Computed properties of Sr2Ag2ZrSe5 (C2/m)

This crystal was built from Sr2Ag2ZrS5 (C2/m; itself a constructed crystal) by replacing S by Se.

Structure relaxed by HSE06 in the program VASP. Relaxed separately: r2SCAN (VASP) and the machine-learned potential SevenNet-0+D3(BJ).

Computing times, on virtual CPUs of a shared Intel Xeon server
Method | k-points | One run
HSE06 (VASP) | 3×3×3 | 9.5 min on 16 CPUs
r2SCAN (VASP) | 7×7×7 | 3.5 min on 6 CPUs
OFR2 (VASP) | 7×7×7 | 5.6 min on 2 CPUs
r2SCAN+rVV10 (VASP) | 7×7×7 | 7.4 min on 4 CPUs
SevenNet-0+D3(BJ) | n/a | under 1 s on 1 CPU
One run is the wall time to compute the 10-atom cell from scratch, at fixed geometry with those k-points, plus any analysis of its bands, orbitals and charges, which differs between methods. Semilocal runs correct the energies, forces and stresses of HSE06 (VASP) for a coarse k-mesh, and a single run's time leaves them out.

The HSE06 k-mesh is coarse, which can put its gap about 0.1 eV off.

The crystal is monoclinic (C2/m). Its primitive cell in extended XYZ format, in Å:
10
Lattice="0 -4.055 0 -6.7739 2.0275 -0.0055 -1.4085 2.0275 -9.2616" pbc="T T T"
Se -4.091 0 -4.634
Se -7.302 0 -6.755
Se -0.881 0 -2.512
Se -3.178 0 -8.75
Se -5.005 0 -0.517
Sr -3.299 -2.027 -2.411
Sr -4.884 2.027 -6.856
Zr 0 0 0
Ag -6.606 0 -3.882
Ag -1.577 0 -5.385

Sr has 7 Se at 3.11 to 3.30 Å; Zr has 6 Se at 2.66 to 2.74 Å.

Property | Method and value
Band gap (eV) | HSE06 gives 0.94, r2SCAN gives 0.42
Formation energy (eV/atom) | HSE06 gives −1.399, r2SCAN gives −1.438, SevenNet-0+D3(BJ) gives −1.268
Volume per atom (Å³) | HSE06 gives 25.44, r2SCAN gives 25.44, SevenNet-0+D3(BJ) gives 24.68
Bulk modulus (GPa) | SevenNet-0+D3(BJ) gives 53
Harmonic-mean electron mass (m_e) | r2SCAN gives 0.447
Harmonic-mean hole mass (m_e) | r2SCAN gives 0.40

In HSE06 the gap is indirect; the valence edge is mainly Se p and Ag d. PBEsol in the program VASP disagrees on the band gap, giving 0.00 eV.

At 0 K, SevenNet-0+D3(BJ) finds no imaginary vibration in a supercell of 80 atoms.